Relaxed crystal structures

K2GeF6 (P-3m1), relaxed in PBE:
{"group": "P-3m1", "cell": {"a": 5.759, "c": 4.81}, "sites": [["K", "2d", "1/3", "2/3", 0.2943], ["Ge", "1a", 0, 0, 0], ["F", "6i", 0.1523, 0.8477, 0.7858]]}

KVF6 (R-3m), relaxed in PBE:
{"group": "R-3m", "cell": {"a": 7.63, "c": 7.523}, "sites": [["K", "3a", 0, 0, 0], ["V", "3b", 0, 0, 0.5], ["F", "18h", 0.1104, 0.8896, 0.6397]]}

KIF6 (Cmcm), relaxed in PBE:
{"group": "Cmcm", "cell": {"a": 7.444, "b": 13.714, "c": 9.396}, "sites": [["I", "4c", 0, 0.1489, 0.25], ["K", "4c", 0, 0.8566, 0.25], ["F", "8g", 0.1767, 0.0411, 0.25], ["F", "8g", 0.2095, 0.246, 0.25], ["F", "8f", 0, 0.1411, 0.0363]]}

KWF7 (R3m), relaxed in PBE:
{"group": "R3m", "cell": {"a": 7.234, "c": 16.429}, "sites": [["W", "3a", 0, 0, 0], ["K", "3a", 0, 0, 0.776], ["F", "3a", 0, 0, 0.1148], ["F", "9b", 0.8518, 0.1482, 0.0285], ["F", "9b", 0.1144, 0.8856, 0.9229]]}

KSbF6 (P42/mcm), relaxed in PBE:
{"group": "P4_2/mcm", "cell": {"a": 5.347, "c": 10.154}, "sites": [["K", "2b", 0, 0, 0.25], ["Sb", "2c", 0.5, 0.5, 0], ["F", "4i", 0.2454, 0.2454, 0], ["F", "8o", 0.3195, 0.3195, 0.367]]}

KNbF6 (R3m), relaxed in PBE:
{"group": "R3m", "cell": {"a": 6.75, "c": 17.952}, "sites": [["Nb", "3a", 0, 0, 0], ["K", "3a", 0, 0, 0.7988], ["F", "9b", 0.8646, 0.1354, 0.061], ["F", "9b", 0.1303, 0.8697, 0.9357]]}

KWF7 (R3m), relaxed in PBE:
{"group": "R3m", "cell": {"a": 6.558, "c": 14.971}, "sites": [["W", "3a", 0, 0, 0], ["K", "3a", 0, 0, 0.4944], ["F", "3a", 0, 0, 0.1266], ["F", "9b", 0.1624, 0.8376, 0.0316], ["F", "9b", 0.8725, 0.1275, 0.916]]}
